Relaxed structures from a DFT study of O2 adsorbed on Ir(111) precovered with 5.8 O per nm²

They can include metastable forms and reference structures, such as a clean host or a free molecule. Learned potentials proposed many of the starting structures, and made any amorphous part.

A slab (Ir96O8), relaxed in rev-vdW-DF2 with the first 64 atoms held:
104
Lattice="10.9144 0 0 -5.4572 9.4522 0 0 0 25" pbc="T T F"
Ir 1.364 0.788 6
Ir 4.093 0.788 6
Ir 6.822 0.788 6
Ir 9.55 0.788 6
Ir 0 3.151 6
Ir 2.729 3.151 6
Ir 5.457 3.151 6
Ir 8.186 3.151 6
Ir -1.364 5.514 6
Ir 1.364 5.514 6
Ir 4.093 5.514 6
Ir 6.822 5.514 6
Ir -2.729 7.877 6
Ir 0 7.877 6
Ir 2.729 7.877 6
Ir 5.457 7.877 6
Ir 0 0 8.228
Ir 2.729 0 8.228
Ir 5.457 0 8.228
Ir 8.186 0 8.228
Ir -1.364 2.363 8.228
Ir 1.364 2.363 8.228
Ir 4.093 2.363 8.228
Ir 6.822 2.363 8.228
Ir -2.729 4.726 8.228
Ir 0 4.726 8.228
Ir 2.729 4.726 8.228
Ir 5.457 4.726 8.228
Ir -4.093 7.089 8.228
Ir -1.364 7.089 8.228
Ir 1.364 7.089 8.228
Ir 4.093 7.089 8.228
Ir 0 1.575 10.456
Ir 2.729 1.575 10.456
Ir 5.457 1.575 10.456
Ir 8.186 1.575 10.456
Ir -1.364 3.938 10.456
Ir 1.364 3.938 10.456
Ir 4.093 3.938 10.456
Ir 6.822 3.938 10.456
Ir -2.729 6.301 10.456
Ir 0 6.301 10.456
Ir 2.729 6.301 10.456
Ir 5.457 6.301 10.456
Ir -4.093 8.665 10.456
Ir -1.364 8.665 10.456
Ir 1.364 8.665 10.456
Ir 4.093 8.665 10.456
Ir 1.364 0.788 12.684
Ir 4.093 0.788 12.684
Ir 6.822 0.788 12.684
Ir 9.55 0.788 12.684
Ir 0 3.151 12.684
Ir 2.729 3.151 12.684
Ir 5.457 3.151 12.684
Ir 8.186 3.151 12.684
Ir -1.364 5.514 12.684
Ir 1.364 5.514 12.684
Ir 4.093 5.514 12.684
Ir 6.822 5.514 12.684
Ir -2.729 7.877 12.684
Ir 0 7.877 12.684
Ir 2.729 7.877 12.684
Ir 5.457 7.877 12.684
Ir 5.463 0.02 14.889
Ir 10.897 0.001 14.932
Ir 9.543 2.341 14.927
Ir 1.367 2.362 14.861
Ir 4.085 2.373 14.919
Ir 6.845 2.369 14.937
Ir 0.001 4.741 14.898
Ir 2.732 4.707 14.916
Ir 5.462 4.728 14.873
Ir 8.19 4.703 14.92
Ir -1.38 7.075 14.898
Ir 1.39 7.074 14.888
Ir 4.112 7.105 14.935
Ir 6.808 7.096 14.924
Ir -2.712 9.442 14.892
Ir 2.714 9.442 14.905
Ir 2.765 1.54 17.122
Ir 5.461 1.567 17.093
Ir -1.336 3.949 17.111
Ir 1.356 3.976 17.13
Ir -2.725 6.295 17.091
Ir 0.006 6.314 17.105
Ir 2.74 6.287 17.092
Ir -1.339 8.646 17.1
Ir 1.336 8.639 17.061
Ir -4.057 8.665 17.111
Ir 8.216 1.526 17.166
Ir 0.042 1.585 17.151
Ir 4.025 3.887 17.219
Ir 6.889 3.905 17.218
Ir 5.474 6.362 17.217
Ir 4.071 8.698 17.165
O 1.435 0.748 18.451
O 5.467 3.06 18.458
O 0.007 3.213 18.455
O 4.034 5.552 18.46
O 6.912 5.554 18.474
O 0.01 7.871 18.454
O 8.491 0.973 19.053
O 3.749 9.224 19.054

A slab (Ir96O8), relaxed in rev-vdW-DF2 with the first 64 atoms held:
104
Lattice="10.9144 0 0 -5.4572 9.4522 0 0 0 25" pbc="T T F"
Ir 1.364 0.788 6
Ir 4.093 0.788 6
Ir 6.822 0.788 6
Ir 9.55 0.788 6
Ir 0 3.151 6
Ir 2.729 3.151 6
Ir 5.457 3.151 6
Ir 8.186 3.151 6
Ir -1.364 5.514 6
Ir 1.364 5.514 6
Ir 4.093 5.514 6
Ir 6.822 5.514 6
Ir -2.729 7.877 6
Ir 0 7.877 6
Ir 2.729 7.877 6
Ir 5.457 7.877 6
Ir 0 0 8.228
Ir 2.729 0 8.228
Ir 5.457 0 8.228
Ir 8.186 0 8.228
Ir -1.364 2.363 8.228
Ir 1.364 2.363 8.228
Ir 4.093 2.363 8.228
Ir 6.822 2.363 8.228
Ir -2.729 4.726 8.228
Ir 0 4.726 8.228
Ir 2.729 4.726 8.228
Ir 5.457 4.726 8.228
Ir -4.093 7.089 8.228
Ir -1.364 7.089 8.228
Ir 1.364 7.089 8.228
Ir 4.093 7.089 8.228
Ir 0 1.575 10.456
Ir 2.729 1.575 10.456
Ir 5.457 1.575 10.456
Ir 8.186 1.575 10.456
Ir -1.364 3.938 10.456
Ir 1.364 3.938 10.456
Ir 4.093 3.938 10.456
Ir 6.822 3.938 10.456
Ir -2.729 6.301 10.456
Ir 0 6.301 10.456
Ir 2.729 6.301 10.456
Ir 5.457 6.301 10.456
Ir -4.093 8.665 10.456
Ir -1.364 8.665 10.456
Ir 1.364 8.665 10.456
Ir 4.093 8.665 10.456
Ir 1.364 0.788 12.684
Ir 4.093 0.788 12.684
Ir 6.822 0.788 12.684
Ir 9.55 0.788 12.684
Ir 0 3.151 12.684
Ir 2.729 3.151 12.684
Ir 5.457 3.151 12.684
Ir 8.186 3.151 12.684
Ir -1.364 5.514 12.684
Ir 1.364 5.514 12.684
Ir 4.093 5.514 12.684
Ir 6.822 5.514 12.684
Ir -2.729 7.877 12.684
Ir 0 7.877 12.684
Ir 2.729 7.877 12.684
Ir 5.457 7.877 12.684
Ir 2.731 0.021 14.907
Ir 1.346 2.35 14.898
Ir 4.086 2.334 14.922
Ir 6.834 2.353 14.9
Ir 9.535 2.373 14.914
Ir -2.733 4.735 14.923
Ir 0.021 4.713 14.905
Ir 2.719 4.712 14.929
Ir 5.458 4.725 14.861
Ir -4.074 7.085 14.896
Ir -1.354 7.095 14.872
Ir 1.351 7.091 14.927
Ir 4.091 7.101 14.901
Ir 5.465 9.426 14.904
Ir 0.005 9.45 14.949
Ir 2.723 9.451 14.87
Ir -0.024 1.549 17.041
Ir -1.351 3.937 17.1
Ir 1.417 3.9 17.148
Ir 4.136 4.001 17.074
Ir 6.815 3.96 17.118
Ir 0.013 6.269 17.127
Ir 2.749 6.253 17.098
Ir 5.469 6.303 17.071
Ir -4.072 8.659 17.104
Ir -1.377 8.679 17.134
Ir 2.71 1.607 17.159
Ir 5.4 1.563 17.192
Ir 8.227 1.62 17.203
Ir -2.772 6.261 17.222
Ir 1.291 8.584 17.214
Ir 4.159 8.623 17.218
O 6.818 0.781 18.425
O 5.431 3.217 18.441
O 2.731 7.771 18.445
O 9.658 0.818 18.479
O -1.298 5.463 18.456
O -2.729 7.933 18.458
O 2.397 2.145 19.039
O 1.693 3.353 19.037

A slab (Ir96O8), relaxed in rev-vdW-DF2 with the first 64 atoms held:
104
Lattice="10.9144 0 0 -5.4572 9.4522 0 0 0 25" pbc="T T F"
Ir 1.364 0.788 6
Ir 4.093 0.788 6
Ir 6.822 0.788 6
Ir 9.55 0.788 6
Ir 0 3.151 6
Ir 2.729 3.151 6
Ir 5.457 3.151 6
Ir 8.186 3.151 6
Ir -1.364 5.514 6
Ir 1.364 5.514 6
Ir 4.093 5.514 6
Ir 6.822 5.514 6
Ir -2.729 7.877 6
Ir 0 7.877 6
Ir 2.729 7.877 6
Ir 5.457 7.877 6
Ir 0 0 8.228
Ir 2.729 0 8.228
Ir 5.457 0 8.228
Ir 8.186 0 8.228
Ir -1.364 2.363 8.228
Ir 1.364 2.363 8.228
Ir 4.093 2.363 8.228
Ir 6.822 2.363 8.228
Ir -2.729 4.726 8.228
Ir 0 4.726 8.228
Ir 2.729 4.726 8.228
Ir 5.457 4.726 8.228
Ir -4.093 7.089 8.228
Ir -1.364 7.089 8.228
Ir 1.364 7.089 8.228
Ir 4.093 7.089 8.228
Ir 0 1.575 10.456
Ir 2.729 1.575 10.456
Ir 5.457 1.575 10.456
Ir 8.186 1.575 10.456
Ir -1.364 3.938 10.456
Ir 1.364 3.938 10.456
Ir 4.093 3.938 10.456
Ir 6.822 3.938 10.456
Ir -2.729 6.301 10.456
Ir 0 6.301 10.456
Ir 2.729 6.301 10.456
Ir 5.457 6.301 10.456
Ir -4.093 8.665 10.456
Ir -1.364 8.665 10.456
Ir 1.364 8.665 10.456
Ir 4.093 8.665 10.456
Ir 1.364 0.788 12.684
Ir 4.093 0.788 12.684
Ir 6.822 0.788 12.684
Ir 9.55 0.788 12.684
Ir 0 3.151 12.684
Ir 2.729 3.151 12.684
Ir 5.457 3.151 12.684
Ir 8.186 3.151 12.684
Ir -1.364 5.514 12.684
Ir 1.364 5.514 12.684
Ir 4.093 5.514 12.684
Ir 6.822 5.514 12.684
Ir -2.729 7.877 12.684
Ir 0 7.877 12.684
Ir 2.729 7.877 12.684
Ir 5.457 7.877 12.684
Ir 5.443 0.003 14.907
Ir 6.84 2.349 14.906
Ir 1.366 2.361 14.861
Ir 4.087 2.37 14.921
Ir -2.727 4.722 14.94
Ir -0.002 4.723 14.867
Ir 2.734 4.708 14.914
Ir 5.464 4.728 14.876
Ir -4.09 7.084 14.939
Ir -1.364 7.087 14.869
Ir 1.365 7.062 14.904
Ir 4.092 7.107 14.908
Ir -2.728 9.449 14.864
Ir 2.724 9.446 14.872
Ir 5.449 9.439 14.948
Ir 9.54 2.353 14.95
Ir 1.303 8.614 17.031
Ir 5.459 1.508 17.118
Ir 0.023 1.569 17.136
Ir 2.757 1.571 17.131
Ir 1.385 3.95 17.14
Ir 6.83 3.902 17.133
Ir 0.053 6.311 17.144
Ir 2.684 6.309 17.116
Ir 5.44 6.305 17.133
Ir -1.317 8.686 17.139
Ir 8.202 1.514 17.162
Ir -1.407 3.902 17.188
Ir 4.028 3.888 17.207
Ir -2.801 6.247 17.199
Ir -4.133 8.621 17.195
Ir 4.059 8.684 17.16
O 1.409 0.793 18.428
O 5.509 3.083 18.429
O 0.034 3.167 18.427
O -1.311 5.548 18.419
O 4.071 5.575 18.433
O -2.659 7.892 18.417
O 8.461 0.954 19.044
O 3.71 9.194 19.044

A slab (Ir96O8), relaxed in rev-vdW-DF2 with the first 64 atoms held:
104
Lattice="10.9144 0 0 -5.4572 9.4522 0 0 0 25" pbc="T T F"
Ir 1.364 0.788 6
Ir 4.093 0.788 6
Ir 6.822 0.788 6
Ir 9.55 0.788 6
Ir 0 3.151 6
Ir 2.729 3.151 6
Ir 5.457 3.151 6
Ir 8.186 3.151 6
Ir -1.364 5.514 6
Ir 1.364 5.514 6
Ir 4.093 5.514 6
Ir 6.822 5.514 6
Ir -2.729 7.877 6
Ir 0 7.877 6
Ir 2.729 7.877 6
Ir 5.457 7.877 6
Ir 0 0 8.228
Ir 2.729 0 8.228
Ir 5.457 0 8.228
Ir 8.186 0 8.228
Ir -1.364 2.363 8.228
Ir 1.364 2.363 8.228
Ir 4.093 2.363 8.228
Ir 6.822 2.363 8.228
Ir -2.729 4.726 8.228
Ir 0 4.726 8.228
Ir 2.729 4.726 8.228
Ir 5.457 4.726 8.228
Ir -4.093 7.089 8.228
Ir -1.364 7.089 8.228
Ir 1.364 7.089 8.228
Ir 4.093 7.089 8.228
Ir 0 1.575 10.456
Ir 2.729 1.575 10.456
Ir 5.457 1.575 10.456
Ir 8.186 1.575 10.456
Ir -1.364 3.938 10.456
Ir 1.364 3.938 10.456
Ir 4.093 3.938 10.456
Ir 6.822 3.938 10.456
Ir -2.729 6.301 10.456
Ir 0 6.301 10.456
Ir 2.729 6.301 10.456
Ir 5.457 6.301 10.456
Ir -4.093 8.665 10.456
Ir -1.364 8.665 10.456
Ir 1.364 8.665 10.456
Ir 4.093 8.665 10.456
Ir 1.364 0.788 12.684
Ir 4.093 0.788 12.684
Ir 6.822 0.788 12.684
Ir 9.55 0.788 12.684
Ir 0 3.151 12.684
Ir 2.729 3.151 12.684
Ir 5.457 3.151 12.684
Ir 8.186 3.151 12.684
Ir -1.364 5.514 12.684
Ir 1.364 5.514 12.684
Ir 4.093 5.514 12.684
Ir 6.822 5.514 12.684
Ir -2.729 7.877 12.684
Ir 0 7.877 12.684
Ir 2.729 7.877 12.684
Ir 5.457 7.877 12.684
Ir 0.004 0.019 14.889
Ir 6.836 2.344 14.93
Ir 1.38 2.359 14.893
Ir 4.101 2.378 14.889
Ir 9.535 2.367 14.938
Ir 0.002 4.731 14.875
Ir 2.722 4.715 14.923
Ir 5.462 4.741 14.905
Ir 8.188 4.705 14.921
Ir -1.355 7.105 14.904
Ir 1.365 7.094 14.946
Ir 4.089 7.084 14.865
Ir 6.83 7.064 14.917
Ir -2.737 9.438 14.891
Ir 0.029 9.45 14.923
Ir 2.756 9.437 14.901
Ir 2.712 1.536 17.112
Ir 0.019 1.572 17.107
Ir 5.439 1.564 17.132
Ir 1.376 3.903 17.125
Ir 6.851 3.931 17.134
Ir -2.705 6.297 17.106
Ir 0.031 6.332 17.14
Ir 2.662 6.287 17.13
Ir -4.094 8.66 17.091
Ir -1.38 8.662 17.101
Ir 4.149 8.657 17.07
Ir 8.171 1.512 17.154
Ir -1.406 3.9 17.22
Ir 4.035 3.929 17.193
Ir 5.517 6.301 17.204
Ir 1.405 8.654 17.162
O 4.047 0.729 18.449
O 5.516 3.165 18.433
O -1.34 5.581 18.45
O 4.028 5.558 18.435
O 0.046 3.099 18.456
O 5.483 7.955 18.462
O 7.889 0.971 19.044
O 1.744 9.209 19.054

A slab (Ir96O8), relaxed in rev-vdW-DF2 with the first 64 atoms held:
104
Lattice="10.9144 0 0 -5.4572 9.4522 0 0 0 25" pbc="T T F"
Ir 1.364 0.788 6
Ir 4.093 0.788 6
Ir 6.822 0.788 6
Ir 9.55 0.788 6
Ir 0 3.151 6
Ir 2.729 3.151 6
Ir 5.457 3.151 6
Ir 8.186 3.151 6
Ir -1.364 5.514 6
Ir 1.364 5.514 6
Ir 4.093 5.514 6
Ir 6.822 5.514 6
Ir -2.729 7.877 6
Ir 0 7.877 6
Ir 2.729 7.877 6
Ir 5.457 7.877 6
Ir 0 0 8.228
Ir 2.729 0 8.228
Ir 5.457 0 8.228
Ir 8.186 0 8.228
Ir -1.364 2.363 8.228
Ir 1.364 2.363 8.228
Ir 4.093 2.363 8.228
Ir 6.822 2.363 8.228
Ir -2.729 4.726 8.228
Ir 0 4.726 8.228
Ir 2.729 4.726 8.228
Ir 5.457 4.726 8.228
Ir -4.093 7.089 8.228
Ir -1.364 7.089 8.228
Ir 1.364 7.089 8.228
Ir 4.093 7.089 8.228
Ir 0 1.575 10.456
Ir 2.729 1.575 10.456
Ir 5.457 1.575 10.456
Ir 8.186 1.575 10.456
Ir -1.364 3.938 10.456
Ir 1.364 3.938 10.456
Ir 4.093 3.938 10.456
Ir 6.822 3.938 10.456
Ir -2.729 6.301 10.456
Ir 0 6.301 10.456
Ir 2.729 6.301 10.456
Ir 5.457 6.301 10.456
Ir -4.093 8.665 10.456
Ir -1.364 8.665 10.456
Ir 1.364 8.665 10.456
Ir 4.093 8.665 10.456
Ir 1.364 0.788 12.684
Ir 4.093 0.788 12.684
Ir 6.822 0.788 12.684
Ir 9.55 0.788 12.684
Ir 0 3.151 12.684
Ir 2.729 3.151 12.684
Ir 5.457 3.151 12.684
Ir 8.186 3.151 12.684
Ir -1.364 5.514 12.684
Ir 1.364 5.514 12.684
Ir 4.093 5.514 12.684
Ir 6.822 5.514 12.684
Ir -2.729 7.877 12.684
Ir 0 7.877 12.684
Ir 2.729 7.877 12.684
Ir 5.457 7.877 12.684
Ir 10.908 0.01 14.924
Ir 9.554 2.344 14.912
Ir 1.373 2.365 14.874
Ir 4.095 2.356 14.919
Ir 6.82 2.379 14.902
Ir -2.71 4.708 14.885
Ir 0.005 4.747 14.903
Ir 2.716 4.727 14.93
Ir 5.452 4.72 14.87
Ir -1.383 7.081 14.903
Ir 1.364 7.08 14.946
Ir 4.106 7.08 14.899
Ir 6.807 7.096 14.913
Ir -2.708 9.44 14.905
Ir -0.004 9.427 14.924
Ir 2.73 9.451 14.861
Ir 2.794 1.569 17.149
Ir 5.428 1.617 17.128
Ir 8.177 1.615 17.13
Ir 4.066 3.848 17.133
Ir -1.348 3.928 17.098
Ir 1.351 3.945 17.125
Ir 6.851 3.94 17.114
Ir -2.75 6.268 17.053
Ir -4.08 8.661 17.1
Ir 1.397 8.676 17.14
Ir 4.125 8.676 17.137
Ir -0.058 1.541 17.217
Ir -0.029 6.334 17.164
Ir 2.685 6.262 17.193
Ir 5.498 6.328 17.198
Ir -1.334 8.616 17.157
O 1.447 0.764 18.428
O 6.793 0.855 18.426
O 4.093 5.412 18.411
O 2.783 7.898 18.44
O -0.006 3.211 18.458
O 6.906 5.473 18.468
O -1.072 8.067 19.044
O -0.357 6.864 19.052
